Relaxed structures: PbO2

In PbO2, a fraction x of the O atoms was replaced by S. Every composition used one cell of 12 atoms with 8 of these sites, and the atoms and the lattice relaxed.

PbSO (P213), unstable to distortion according to a learned potential, relaxed in PBEsol (GPAW):
{"group": "P2_13", "cell": {"a": 5.966}, "sites": [["O", "4a", 0.153, 0.847, 0.347], ["Pb", "4a", 0.0591, 0.0591, 0.0591], ["S", "4a", 0.1729, 0.6729, 0.8271]]}

Pb4S7O (R3), relaxed in PBEsol (GPAW):
{"group": "R3", "cell": {"a": 8.913, "c": 12.928}, "sites": [["O", "3a", 0, 0, 0.8723], ["Pb", "3a", 0, 0, 0.3825], ["Pb", "9b", 0.0436, 0.485, 0.5145], ["S", "3a", 0, 0, 0.175], ["S", "9b", 0.0022, 0.6548, 0.0177], ["S", "9b", 0.1402, 0.4079, 0.3245]]}

PbS2 (Pa-3), relaxed in r2SCAN (VASP):
{"group": "Pa-3", "cell": {"a": 6.924}, "sites": [["Pb", "4a", 0, 0, 0], ["S", "8c", 0.0864, 0.5864, 0.9136]]}
